Relaxed structures: P-62m Pd2Ge(10-10) on Pnma Ba3GeO(010)

5 cells of Pd2Ge(10-10) on 2 of Ba3GeO(010), with [1-213] along [001]; the film is strained by +0.9% and −2.9% in the plane and +1.6% along its normal. The learned potential PET-MAD placed the film on the substrate, for up to three pairs of terminations. DFT then relaxed up to 6 Å on each side of the interface, with the rest of the substrate held and the rest of the film rigid, and the same atoms of each slab alone.

The interface (60 Ba, 50 Ge, 20 O and 60 Pd atoms), relaxed in r2SCAN+rVV10:
190
Lattice="7.5074 0 0 0 15.1718 0 0 0 51.2" pbc="T T F"
O 4.145 3.684 6.529
O 4.145 11.27 6.529
Ba 5.199 1.669 6.591
Ba 5.199 9.255 6.591
Ba 5.694 5.381 6.698
Ba 5.694 12.967 6.698
Ba 2.91 3.92 8.669
Ba 2.91 11.506 8.669
Ba 0.664 0.147 8.849
Ge 7.208 3.423 8.827
Ba 0.664 7.733 8.849
Ge 7.208 11.009 8.827
Ge 3.862 7.307 8.925
Ge 3.862 14.893 8.925
Ba 5.333 1.646 11.081
Ba 5.843 5.399 11.056
Ba 5.333 9.232 11.081
Ba 5.843 12.985 11.056
O 0.057 7.572 11.411
O 0.057 15.158 11.411
O 3.684 3.782 11.505
O 3.684 11.368 11.505
Ba 1.61 2.164 11.901
Ba 2.143 5.957 11.901
Ba 1.61 9.75 11.901
Ba 2.143 13.543 11.901
Ge 3.682 0.236 14.174
Ba 4.296 3.687 14.174
Ge 0.071 4.029 14.174
Ba 6.965 7.48 14.174
Ge 3.682 7.822 14.174
Ba 4.296 11.273 14.174
Ge 0.071 11.615 14.174
Ba 6.965 15.066 14.174
Ba 1.61 2.164 16.446
Ba 2.143 5.957 16.446
Ba 1.61 9.75 16.446
Ba 2.143 13.543 16.446
O 0 0 16.849
O 3.754 3.793 16.849
O 0 7.586 16.849
O 3.754 11.379 16.849
Ba 5.364 1.629 17.252
Ba 5.897 5.422 17.252
Ba 5.364 9.215 17.252
Ba 5.897 13.008 17.252
Ba 0.542 0.106 19.524
Ge 7.436 3.557 19.524
Ba 3.212 3.899 19.524
Ge 3.825 7.35 19.524
Ba 0.542 7.692 19.524
Ge 7.436 11.143 19.524
Ba 3.212 11.485 19.524
Ge 3.825 14.936 19.524
Ba 5.364 1.629 21.797
Ba 5.897 5.422 21.797
Ba 5.364 9.215 21.797
Ba 5.897 13.008 21.797
O 0 0 22.199
O 3.754 3.793 22.199
O 0 7.586 22.199
O 3.754 11.379 22.199
Ba 1.61 2.164 22.602
Ba 2.143 5.957 22.602
Ba 1.61 9.75 22.602
Ba 2.143 13.543 22.602
Ge 3.682 0.236 24.875
Ba 4.296 3.687 24.875
Ge 0.071 4.029 24.875
Ba 6.965 7.48 24.875
Ge 3.682 7.822 24.875
Ba 4.296 11.273 24.875
Ge 0.071 11.615 24.875
Ba 6.965 15.066 24.875
Ba 1.61 2.164 27.147
Ba 2.143 5.957 27.147
Ba 1.61 9.75 27.147
Ba 2.143 13.543 27.147
O 3.763 11.43 27.35
O 3.758 3.861 27.473
O 7.479 7.632 27.537
O 7.495 0.048 27.623
Ba 5.354 1.766 27.923
Ba 5.824 5.58 27.882
Ba 5.348 9.398 27.918
Ba 5.783 13.093 27.937
Ge 0.006 3.604 29.779
Ge 0.012 11.151 29.812
Ge 3.723 14.815 29.82
Ge 3.653 7.573 29.87
Ba 0.43 0.186 30.265
Ba 0.379 7.784 30.286
Ba 3.223 4.26 30.382
Ba 3.077 11.398 30.991
O 4.285 3.659 32.441
Ba 4.084 1.152 32.537
Ba 6.498 12.271 32.625
Ba 6.591 4.428 32.782
Ba 4.452 8.011 33.018
O 4.518 10.694 33.068
Ge 0.731 9.383 33.326
Pd 3.276 4.019 34.344
Pd 0.904 13.917 34.524
Pd 7.271 7.353 34.605
Pd 1.86 1.395 34.71
Pd 2.313 8.286 34.836
Pd 6.374 10.029 34.801
Ge 3.949 11.183 34.758
Ge 1.672 5.797 34.9
Ge 5.995 14.65 34.927
Ge 7.095 2.14 35.041
Pd 1.523 11.086 35.044
Pd 3.655 13.633 34.98
Pd 4.591 1.712 35.383
Pd 5.803 5.003 35.697
Pd 1.307 3.64 36.298
Pd 6.066 12.409 36.255
Pd 4.367 9.402 36.478
Pd 3.365 6.291 36.637
Ge 5.7 7.302 36.606
Pd 0.174 0.27 36.722
Ge 3.913 3.778 36.756
Ge 1.065 12.962 36.78
Ge 2.689 0.829 36.9
Ge 7.254 10.127 36.971
Pd 0.4 6.138 37.12
Pd 3.286 11.969 37.197
Pd 4.904 14.898 37.246
Pd 6.285 2.779 37.302
Pd 1.78 8.864 37.328
Ge 0.261 4.1 38.69
Pd 1.288 1.791 38.779
Pd 4.05 2.071 38.815
Pd 2.69 4.544 38.779
Pd 5.469 5.191 38.819
Ge 1.949 6.933 38.835
Pd 4.289 7.761 38.786
Pd 7.003 8.201 38.83
Ge 3.351 10.048 38.809
Pd 5.731 10.762 38.773
Ge 4.818 13.056 38.803
Pd 7.209 13.632 38.772
Pd 2.482 14.279 38.786
Ge 6.444 0.88 38.869
Pd 1.048 11.199 38.877
Pd 6.306 2.859 40.393
Pd 0.3 5.894 40.393
Pd 1.801 8.928 40.393
Pd 3.303 11.962 40.393
Pd 4.804 14.997 40.393
Ge 2.599 0.939 40.75
Ge 4.101 3.973 40.75
Ge 5.602 7.007 40.75
Ge 7.104 10.042 40.75
Ge 1.098 13.076 40.75
Pd 0.046 0.335 41.075
Pd 1.548 3.37 41.075
Pd 3.049 6.404 41.075
Pd 4.551 9.438 41.075
Pd 6.052 12.473 41.075
Pd 4.481 1.89 42.329
Pd 5.982 4.924 42.329
Pd 7.484 7.958 42.329
Pd 1.478 10.993 42.329
Pd 2.979 14.027 42.329
Ge 7.061 2.475 42.714
Ge 1.055 5.509 42.714
Ge 2.557 8.544 42.714
Ge 4.058 11.578 42.714
Ge 5.56 14.613 42.714
Pd 1.795 1.347 43.077
Pd 3.296 4.381 43.077
Pd 4.798 7.415 43.077
Pd 6.299 10.45 43.077
Pd 0.293 13.484 43.077
Pd 6.924 0.651 44.378
Pd 0.919 3.686 44.378
Pd 2.42 6.72 44.378
Pd 3.921 9.755 44.378
Pd 5.423 12.789 44.378
Pd 4.081 0.198 44.609
Pd 5.582 3.233 44.609
Pd 7.084 6.267 44.609
Pd 1.078 9.301 44.609
Pd 2.579 12.336 44.609
Ge 3.227 2.518 44.705
Ge 4.729 5.552 44.705
Ge 6.23 8.587 44.705
Ge 0.224 11.621 44.705
Ge 1.725 14.655 44.705

The strained slab of P-62m Pd2Ge(10-10) alone (30 Ge and 60 Pd atoms), relaxed in r2SCAN+rVV10:
90
Lattice="7.5074 0 0 0 15.1718 0 0 0 24" pbc="T T F"
Pd 1.698 1.157 6.949
Pd 3.357 4.527 6.947
Pd 6.193 10.258 6.941
Pd 0.379 13.679 6.946
Pd 4.805 7.45 6.956
Ge 7.053 2.359 7.288
Ge 1.092 5.448 7.295
Ge 2.605 8.563 7.289
Ge 4.021 11.407 7.291
Ge 5.637 14.666 7.287
Pd 4.499 1.849 7.602
Pd 6.128 4.822 7.585
Pd 0.139 7.818 7.596
Pd 1.477 10.957 7.581
Pd 3.209 13.862 7.586
Pd 1.509 3.362 8.807
Pd 5.945 12.499 8.752
Pd 2.952 6.482 8.866
Pd 4.509 9.417 8.95
Pd 7.498 0.355 8.963
Ge 2.605 0.919 9.143
Ge 4.106 3.969 9.146
Ge 5.6 6.946 9.144
Ge 7.103 10.066 9.144
Ge 1.073 13.024 9.135
Pd 6.283 2.843 9.616
Pd 0.282 5.864 9.635
Pd 1.772 8.971 9.618
Pd 3.255 11.91 9.621
Pd 4.791 15.023 9.623
Pd 1.28 1.62 11.141
Pd 2.755 4.645 11.12
Ge 1.857 6.997 11.149
Pd 4.26 7.635 11.147
Pd 7.009 8.188 11.138
Pd 5.775 10.749 11.13
Ge 4.844 13.058 11.122
Pd 7.239 13.695 11.127
Pd 2.494 14.235 11.116
Ge 6.391 0.904 11.185
Pd 4.026 2.118 11.195
Ge 0.377 3.933 11.152
Pd 5.515 5.117 11.161
Ge 3.394 9.994 11.186
Pd 1.018 11.201 11.218
Pd 6.312 2.837 12.742
Pd 0.306 5.871 12.742
Pd 1.808 8.905 12.742
Pd 3.309 11.94 12.742
Pd 4.811 14.974 12.742
Ge 2.606 0.916 13.099
Ge 4.107 3.95 13.099
Ge 5.609 6.985 13.099
Ge 7.11 10.019 13.099
Ge 1.104 13.053 13.099
Pd 0.053 0.313 13.424
Pd 1.554 3.347 13.424
Pd 3.056 6.381 13.424
Pd 4.557 9.416 13.424
Pd 6.059 12.45 13.424
Pd 4.487 1.867 14.679
Pd 5.988 4.901 14.679
Pd 7.49 7.936 14.679
Pd 1.484 10.97 14.679
Pd 2.985 14.005 14.679
Ge 7.067 2.453 15.063
Ge 1.062 5.487 15.063
Ge 2.563 8.521 15.063
Ge 4.065 11.556 15.063
Ge 5.566 14.59 15.063
Pd 1.801 1.324 15.426
Pd 3.303 4.359 15.426
Pd 4.804 7.393 15.426
Pd 6.306 10.427 15.426
Pd 0.3 13.462 15.426
Pd 6.931 0.629 16.728
Pd 0.925 3.663 16.728
Pd 2.426 6.698 16.728
Pd 3.928 9.732 16.728
Pd 5.429 12.766 16.728
Pd 4.087 0.176 16.959
Pd 5.588 3.21 16.959
Pd 7.09 6.244 16.959
Pd 1.084 9.279 16.959
Pd 2.586 12.313 16.959
Ge 3.233 2.495 17.055
Ge 4.735 5.53 17.055
Ge 6.236 8.564 17.055
Ge 0.23 11.598 17.055
Ge 1.732 14.633 17.055

The interface (60 Ba, 50 Ge, 20 O and 60 Pd atoms), relaxed in r2SCAN+rVV10:
190
Lattice="7.5074 0 0 0 15.1718 0 0 0 51.84" pbc="T T F"
O 4.145 3.684 6.693
O 4.145 11.27 6.693
Ba 5.199 1.669 6.755
Ba 5.199 9.255 6.755
Ba 5.694 5.381 6.862
Ba 5.694 12.967 6.862
Ba 2.91 3.92 8.833
Ba 2.91 11.506 8.833
Ba 0.664 0.147 9.013
Ge 7.208 3.423 8.991
Ba 0.664 7.733 9.013
Ge 7.208 11.009 8.991
Ge 3.862 7.307 9.089
Ge 3.862 14.893 9.089
Ba 5.333 1.646 11.245
Ba 5.843 5.399 11.22
Ba 5.333 9.232 11.245
Ba 5.843 12.985 11.22
O 0.057 7.572 11.575
O 0.057 15.158 11.575
O 3.684 3.782 11.669
O 3.684 11.368 11.669
Ba 1.61 2.164 12.065
Ba 2.143 5.957 12.065
Ba 1.61 9.75 12.065
Ba 2.143 13.543 12.065
Ge 3.682 0.236 14.338
Ba 4.296 3.687 14.338
Ge 0.071 4.029 14.338
Ba 6.965 7.48 14.338
Ge 3.682 7.822 14.338
Ba 4.296 11.273 14.338
Ge 0.071 11.615 14.338
Ba 6.965 15.066 14.338
Ba 1.61 2.164 16.61
Ba 2.143 5.957 16.61
Ba 1.61 9.75 16.61
Ba 2.143 13.543 16.61
O 0 0 17.013
O 3.754 3.793 17.013
O 0 7.586 17.013
O 3.754 11.379 17.013
Ba 5.364 1.629 17.416
Ba 5.897 5.422 17.416
Ba 5.364 9.215 17.416
Ba 5.897 13.008 17.416
Ba 0.542 0.106 19.688
Ge 7.436 3.557 19.688
Ba 3.212 3.899 19.688
Ge 3.825 7.35 19.688
Ba 0.542 7.692 19.688
Ge 7.436 11.143 19.688
Ba 3.212 11.485 19.688
Ge 3.825 14.936 19.688
Ba 5.364 1.629 21.961
Ba 5.897 5.422 21.961
Ba 5.364 9.215 21.961
Ba 5.897 13.008 21.961
O 0 0 22.363
O 3.754 3.793 22.363
O 0 7.586 22.363
O 3.754 11.379 22.363
Ba 1.61 2.164 22.766
Ba 2.143 5.957 22.766
Ba 1.61 9.75 22.766
Ba 2.143 13.543 22.766
Ge 3.682 0.236 25.039
Ba 4.296 3.687 25.039
Ge 0.071 4.029 25.039
Ba 6.965 7.48 25.039
Ge 3.682 7.822 25.039
Ba 4.296 11.273 25.039
Ge 0.071 11.615 25.039
Ba 6.965 15.066 25.039
Ba 1.61 2.164 27.311
Ba 2.143 5.957 27.311
Ba 1.61 9.75 27.311
Ba 2.143 13.543 27.311
O 7.479 0.04 27.447
O 3.746 3.831 27.601
O 3.798 11.455 27.65
O 7.496 7.609 27.759
Ba 5.817 5.457 28.033
Ba 5.487 1.716 28.109
Ba 5.336 9.391 28.068
Ba 5.963 13.2 28.19
Ge 3.725 7.337 30.015
Ge 0.129 11.077 30.006
Ge 3.732 15.057 30.07
Ge 7.298 3.463 30.21
Ba 0.276 7.77 30.322
Ba 2.988 3.956 30.417
Ba 3.284 11.778 30.609
Ba 1.112 0.498 31.739
O 4.13 3.517 32.428
Ba 5.698 5.264 32.557
Ba 5.109 1.402 32.686
O 4.179 10.978 32.782
Ba 3.237 8.756 32.889
Ba 6.399 11.976 32.874
Pd 2.004 14.087 34.86
Pd 0.719 1.71 35.022
Pd 3.92 11.031 35.043
Pd 5.284 7.643 35.07
Pd 6.993 4.791 35.236
Ge 4.406 13.512 35.203
Ge 1.801 3.936 35.264
Ge 0.209 7.229 35.269
Pd 6.672 14.513 35.319
Ge 3.125 1.105 35.388
Ge 6.262 9.893 35.355
Pd 3.989 5.087 35.533
Pd 0.936 11.105 35.529
Pd 5.407 2.187 35.679
Pd 2.359 8.355 35.734
Ge 0.689 13.191 36.834
Pd 5.958 12.059 36.923
Pd 1.626 5.871 37.061
Ge 3.912 7.026 37.129
Ge 6.919 0.972 37.216
Ge 5.484 4.119 37.23
Ge 2.499 10.29 37.241
Pd 3.126 12.677 37.196
Pd 1.789 0.293 37.336
Pd 3.11 2.915 37.252
Pd 0.334 3.276 37.34
Pd 6.345 6.471 37.347
Pd 0.11 9.01 37.337
Pd 4.791 9.399 37.287
Pd 4.6 15.076 37.275
Pd 0.809 11.399 38.716
Pd 6.895 14.174 38.74
Pd 5.385 2.184 38.808
Pd 3.874 5.204 38.801
Pd 2.42 8.227 38.771
Ge 4.641 13.209 39.13
Ge 3.181 1.071 39.207
Ge 1.689 4.108 39.182
Ge 0.228 7.141 39.211
Ge 6.18 10.206 39.171
Pd 6.605 4.677 39.543
Pd 3.588 10.803 39.496
Pd 0.547 1.566 39.581
Pd 5.067 7.688 39.573
Pd 2.056 13.767 39.598
Pd 5.07 0.111 40.735
Pd 3.569 3.145 40.735
Pd 2.067 6.18 40.735
Pd 0.566 9.214 40.735
Pd 6.572 12.249 40.735
Ge 6.188 2.577 41.105
Ge 4.687 5.612 41.105
Ge 3.185 8.646 41.105
Ge 1.684 11.68 41.105
Ge 0.182 14.715 41.105
Pd 2.368 0.644 41.501
Pd 0.866 3.679 41.501
Pd 6.872 6.713 41.501
Pd 5.37 9.748 41.501
Pd 3.869 12.782 41.501
Pd 4.755 1.846 42.96
Pd 3.253 4.88 42.96
Pd 1.752 7.915 42.96
Pd 0.25 10.949 42.96
Pd 6.256 13.983 42.96
Pd 0.083 1.385 43.098
Ge 2.378 2.546 43.148
Pd 6.089 4.42 43.098
Ge 0.877 5.58 43.148
Pd 4.588 7.454 43.098
Ge 6.883 8.615 43.148
Pd 3.086 10.488 43.098
Ge 5.381 11.649 43.148
Pd 1.585 13.523 43.098
Ge 3.88 14.684 43.148
Pd 2.381 0.654 44.733
Pd 0.88 3.688 44.733
Pd 6.886 6.723 44.733
Pd 5.384 9.757 44.733
Pd 3.883 12.792 44.733
Ge 6.181 2.564 44.949
Ge 4.68 5.598 44.949
Ge 3.179 8.632 44.949
Ge 1.677 11.667 44.949
Ge 0.176 14.701 44.949
Pd 5.32 0.241 45.173
Pd 3.819 3.275 45.173
Pd 2.318 6.309 45.173
Pd 0.816 9.344 45.173
Pd 6.822 12.378 45.173

The strained slab of P-62m Pd2Ge(10-10) alone (30 Ge and 60 Pd atoms), relaxed in r2SCAN+rVV10:
90
Lattice="7.5074 0 0 0 15.1718 0 0 0 24" pbc="T T F"
Pd 6.759 4.816 6.945
Pd 3.871 10.935 7.037
Pd 2.264 13.886 6.967
Pd 0.914 1.809 7.075
Pd 5.398 7.821 7.052
Ge 3.248 0.975 7.208
Ge 1.629 4.201 7.185
Ge 0.25 7.082 7.218
Ge 6.209 10.153 7.196
Ge 4.656 13.3 7.199
Pd 3.847 5.298 7.425
Pd 0.914 11.239 7.441
Pd 5.459 2.075 7.458
Pd 2.446 8.219 7.507
Pd 6.869 14.405 7.473
Pd 3.068 2.914 8.948
Ge 5.358 4.064 8.923
Ge 2.431 10.171 9.032
Pd 6.084 12.034 9
Ge 0.876 13.167 8.98
Ge 6.975 1.081 9.105
Ge 3.968 7.112 9.09
Pd 0.1 8.964 9.071
Pd 1.828 0.307 9.23
Pd 0.256 3.464 9.208
Pd 1.633 5.963 9.16
Pd 6.339 6.366 9.233
Pd 4.804 9.468 9.221
Pd 3.276 12.539 9.22
Pd 4.626 15.063 9.183
Pd 0.862 11.276 10.648
Pd 5.358 2.225 10.652
Pd 3.905 5.144 10.661
Pd 2.384 8.265 10.672
Pd 6.904 14.279 10.671
Ge 3.199 1.082 11.084
Ge 1.693 4.104 11.074
Ge 0.2 7.144 11.088
Ge 6.198 10.182 11.075
Ge 4.7 13.2 11.082
Pd 0.565 1.639 11.43
Pd 5.07 7.679 11.443
Pd 3.561 10.746 11.444
Pd 6.562 4.656 11.486
Pd 2.051 13.747 11.477
Pd 5.085 0.121 12.624
Pd 3.583 3.155 12.624
Pd 2.082 6.189 12.624
Pd 0.58 9.224 12.624
Pd 6.586 12.258 12.624
Ge 6.203 2.587 12.994
Ge 4.701 5.621 12.994
Ge 3.2 8.655 12.994
Ge 1.698 11.69 12.994
Ge 0.197 14.724 12.994
Pd 2.382 0.654 13.39
Pd 0.881 3.688 13.39
Pd 6.887 6.723 13.39
Pd 5.385 9.757 13.39
Pd 3.884 12.791 13.39
Pd 4.769 1.855 14.849
Pd 3.268 4.89 14.849
Pd 1.766 7.924 14.849
Pd 0.265 10.958 14.849
Pd 6.271 13.993 14.849
Pd 0.098 1.395 14.988
Ge 2.393 2.556 15.037
Pd 6.104 4.429 14.988
Ge 0.891 5.59 15.037
Pd 4.603 7.463 14.988
Ge 6.897 8.624 15.037
Pd 3.101 10.498 14.988
Ge 5.396 11.659 15.037
Pd 1.599 13.532 14.988
Ge 3.894 14.693 15.037
Pd 2.396 0.663 16.622
Pd 0.894 3.698 16.622
Pd 6.9 6.732 16.622
Pd 5.399 9.767 16.622
Pd 3.897 12.801 16.622
Ge 6.196 2.573 16.838
Ge 4.695 5.607 16.838
Ge 3.193 8.642 16.838
Ge 1.692 11.676 16.838
Ge 0.19 14.711 16.838
Pd 5.335 0.25 17.062
Pd 3.834 3.285 17.062
Pd 2.332 6.319 17.062
Pd 0.831 9.353 17.062
Pd 6.837 12.388 17.062

The interface (60 Ba, 50 Ge, 20 O and 60 Pd atoms), relaxed in r2SCAN+rVV10:
190
Lattice="7.5074 0 0 0 15.1718 0 0 0 51.84" pbc="T T F"
O 4.145 3.684 6.733
O 4.145 11.27 6.733
Ba 5.199 1.669 6.795
Ba 5.199 9.255 6.795
Ba 5.694 5.381 6.902
Ba 5.694 12.967 6.902
Ba 2.91 3.92 8.873
Ba 2.91 11.506 8.873
Ge 7.208 3.423 9.031
Ge 7.208 11.009 9.031
Ba 0.664 0.147 9.053
Ge 3.862 7.307 9.13
Ba 0.664 7.733 9.053
Ge 3.862 14.893 9.13
Ba 5.333 1.646 11.285
Ba 5.843 5.399 11.261
Ba 5.333 9.232 11.285
Ba 5.843 12.985 11.261
O 0.057 7.572 11.615
O 0.057 15.158 11.615
O 3.684 3.782 11.71
O 3.684 11.368 11.71
Ba 1.61 2.164 12.105
Ba 2.143 5.957 12.105
Ba 1.61 9.75 12.105
Ba 2.143 13.543 12.105
Ge 3.682 0.236 14.378
Ba 4.296 3.687 14.378
Ge 0.071 4.029 14.378
Ba 6.965 7.48 14.378
Ge 3.682 7.822 14.378
Ba 4.296 11.273 14.378
Ge 0.071 11.615 14.378
Ba 6.965 15.066 14.378
Ba 1.61 2.164 16.651
Ba 2.143 5.957 16.651
Ba 1.61 9.75 16.651
Ba 2.143 13.543 16.651
O 0 0 17.053
O 3.754 3.793 17.053
O 0 7.586 17.053
O 3.754 11.379 17.053
Ba 5.364 1.629 17.456
Ba 5.897 5.422 17.456
Ba 5.364 9.215 17.456
Ba 5.897 13.008 17.456
Ba 0.542 0.106 19.729
Ge 7.436 3.557 19.729
Ba 3.212 3.899 19.729
Ge 3.825 7.35 19.729
Ba 0.542 7.692 19.729
Ge 7.436 11.143 19.729
Ba 3.212 11.485 19.729
Ge 3.825 14.936 19.729
Ba 5.364 1.629 22.001
Ba 5.897 5.422 22.001
Ba 5.364 9.215 22.001
Ba 5.897 13.008 22.001
O 0 0 22.404
O 3.754 3.793 22.404
O 0 7.586 22.404
O 3.754 11.379 22.404
Ba 1.61 2.164 22.806
Ba 2.143 5.957 22.806
Ba 1.61 9.75 22.806
Ba 2.143 13.543 22.806
Ge 3.682 0.236 25.079
Ba 4.296 3.687 25.079
Ge 0.071 4.029 25.079
Ba 6.965 7.48 25.079
Ge 3.682 7.822 25.079
Ba 4.296 11.273 25.079
Ge 0.071 11.615 25.079
Ba 6.965 15.066 25.079
Ba 1.61 2.164 27.352
Ba 2.143 5.957 27.352
Ba 1.61 9.75 27.352
Ba 2.143 13.543 27.352
O 7.495 7.633 27.539
O 3.71 3.851 27.65
O 3.826 11.419 27.722
O 7.502 0.026 27.78
Ba 5.362 1.801 28.026
Ba 5.86 13.079 28.073
Ba 5.884 5.597 28.163
Ba 5.483 9.301 28.201
Ge 3.621 15.025 29.889
Ge 7.294 3.442 30.113
Ge 0.128 11.149 30.074
Ge 3.876 7.3 30.203
Ba 0.369 0.16 30.431
Ba 2.92 4.002 30.534
Ba 3.451 11.753 30.745
Ba 1.032 7.976 31.391
Ba 5.79 5.023 32.536
Ba 4.321 1.151 32.684
O 3.88 3.545 32.707
Ba 5.018 8.717 32.833
O 4.646 11.192 33.021
Ba 7.09 12.047 33.012
Ge 0.04 1.962 34.731
Ge 1.236 5.03 34.802
Ge 4.044 11.304 34.766
Pd 3.486 3.882 34.898
Pd 0.268 7.281 34.862
Pd 1.862 10.289 34.99
Ge 2.639 7.929 35.083
Pd 3.517 13.672 35.077
Pd 2.244 0.97 35.24
Pd 6.417 4.099 35.244
Ge 5.927 14.215 35.218
Pd 6.69 9.778 35.34
Pd 5.122 1.426 35.413
Pd 4.973 6.781 35.432
Pd 0.746 13.05 35.66
Pd 4.204 9.346 36.476
Pd 5.675 12.097 36.491
Pd 1.256 3.248 36.616
Pd 7.414 0.303 36.68
Pd 2.613 6.006 36.666
Ge 3.466 2.248 37.033
Ge 4.805 4.849 36.988
Ge 6.39 8.026 37.012
Ge 0.46 11.041 37.011
Ge 2.187 14.459 37.068
Pd 7.405 5.721 37.281
Pd 1.499 8.581 37.331
Pd 2.95 11.802 37.275
Pd 4.762 14.633 37.508
Pd 6.194 2.64 37.607
Pd 4.398 7.284 38.583
Pd 5.987 10.202 38.617
Pd 7.39 13.259 38.592
Pd 1.512 1.228 38.694
Pd 2.964 4.159 38.72
Ge 3.422 9.655 38.898
Ge 4.88 12.54 38.937
Ge 6.463 0.552 39.023
Ge 0.443 3.712 38.99
Ge 1.872 6.594 38.984
Pd 4.223 1.632 39.326
Pd 5.688 4.767 39.328
Pd 7.196 7.71 39.342
Pd 1.235 10.743 39.311
Pd 2.714 13.773 39.338
Ge 2.639 0.556 40.909
Pd 6.509 2.39 40.914
Ge 4.141 3.591 40.909
Pd 0.504 5.425 40.914
Ge 5.642 6.625 40.909
Pd 2.005 8.459 40.914
Ge 7.144 9.66 40.909
Pd 3.507 11.493 40.914
Ge 1.138 12.694 40.909
Pd 5.008 14.528 40.914
Pd 1.765 2.891 40.951
Pd 3.266 5.926 40.951
Pd 4.768 8.96 40.951
Pd 6.269 11.994 40.951
Pd 0.263 15.029 40.951
Pd 4.217 1.656 42.454
Pd 5.719 4.69 42.454
Pd 7.22 7.724 42.454
Pd 1.214 10.759 42.454
Pd 2.716 13.793 42.454
Ge 6.405 0.549 42.925
Ge 0.4 3.583 42.925
Ge 1.901 6.618 42.925
Ge 3.402 9.652 42.925
Ge 4.904 12.686 42.925
Pd 1.522 1.119 43.205
Pd 3.024 4.153 43.205
Pd 4.525 7.187 43.205
Pd 6.027 10.222 43.205
Pd 0.021 13.256 43.205
Pd 5.924 2.684 44.438
Pd 7.426 5.719 44.438
Pd 1.42 8.753 44.438
Pd 2.921 11.787 44.438
Pd 4.423 14.822 44.438
Ge 3.402 2.069 44.774
Ge 4.904 5.104 44.774
Ge 6.405 8.138 44.774
Ge 0.399 11.172 44.774
Ge 1.9 14.207 44.774
Pd 7.219 0.135 45.135
Pd 1.213 3.169 45.135
Pd 2.715 6.204 45.135
Pd 4.216 9.238 45.135
Pd 5.718 12.272 45.135

The strained slab of P-62m Pd2Ge(10-10) alone (30 Ge and 60 Pd atoms), relaxed in r2SCAN+rVV10:
90
Lattice="7.5074 0 0 0 15.1718 0 0 0 24" pbc="T T F"
Ge 7.315 1.968 6.961
Ge 1.258 5.019 7.018
Ge 2.838 8.033 6.983
Ge 4.267 11.087 6.99
Pd 3.447 13.434 7.05
Ge 5.814 14.114 7.022
Pd 4.948 1.274 7.061
Pd 6.414 4.273 7.052
Pd 0.464 7.38 7.057
Pd 1.915 10.333 7.057
Pd 2.093 0.843 7.302
Pd 3.555 3.862 7.304
Pd 5.108 6.898 7.341
Pd 6.57 9.945 7.289
Pd 0.584 12.964 7.338
Pd 7.253 0.134 8.638
Pd 1.214 3.133 8.642
Pd 2.729 6.179 8.634
Pd 4.238 9.226 8.639
Pd 5.72 12.229 8.639
Ge 3.488 2.025 8.968
Ge 4.973 5.041 8.969
Ge 6.506 8.119 8.969
Ge 0.472 11.107 8.968
Ge 1.995 14.181 8.97
Pd 6.045 2.601 9.347
Pd 0.023 5.647 9.31
Pd 3.02 11.72 9.312
Pd 4.568 14.731 9.341
Pd 1.569 8.659 9.361
Pd 1.5 1.117 10.619
Pd 2.993 4.145 10.614
Pd 4.493 7.184 10.609
Pd 6.006 10.215 10.619
Pd 7.495 13.251 10.607
Ge 6.42 0.517 10.948
Ge 0.409 3.56 10.947
Ge 1.908 6.578 10.946
Ge 3.42 9.631 10.947
Ge 4.909 12.65 10.947
Pd 4.225 1.63 11.297
Pd 5.726 4.67 11.296
Pd 7.225 7.696 11.297
Pd 1.225 10.738 11.296
Pd 2.721 13.768 11.296
Ge 2.647 0.534 12.871
Pd 6.517 2.368 12.876
Pd 1.772 2.869 12.913
Ge 4.148 3.568 12.871
Pd 0.511 5.402 12.876
Pd 3.274 5.903 12.913
Ge 5.65 6.603 12.871
Pd 2.013 8.436 12.876
Pd 4.775 8.937 12.913
Ge 7.151 9.637 12.871
Pd 3.514 11.471 12.876
Pd 6.277 11.972 12.913
Ge 1.145 12.671 12.871
Pd 5.015 14.505 12.876
Pd 0.271 15.006 12.913
Pd 4.225 1.633 14.416
Pd 5.726 4.667 14.416
Pd 7.228 7.702 14.416
Pd 1.222 10.736 14.416
Pd 2.723 13.771 14.416
Ge 6.413 0.526 14.887
Ge 0.407 3.56 14.887
Ge 1.909 6.595 14.887
Ge 3.41 9.629 14.887
Ge 4.911 12.664 14.887
Pd 1.53 1.096 15.167
Pd 3.031 4.13 15.167
Pd 4.533 7.165 15.167
Pd 6.034 10.199 15.167
Pd 0.028 13.233 15.167
Pd 5.932 2.661 16.4
Pd 7.433 5.696 16.4
Pd 1.427 8.73 16.4
Pd 2.929 11.764 16.4
Pd 4.43 14.799 16.4
Ge 3.409 2.046 16.736
Ge 4.911 5.081 16.736
Ge 6.412 8.115 16.736
Ge 0.406 11.149 16.736
Ge 1.908 14.184 16.736
Pd 7.227 0.112 17.098
Pd 1.221 3.147 17.098
Pd 2.722 6.181 17.098
Pd 4.224 9.215 17.098
Pd 5.725 12.25 17.098
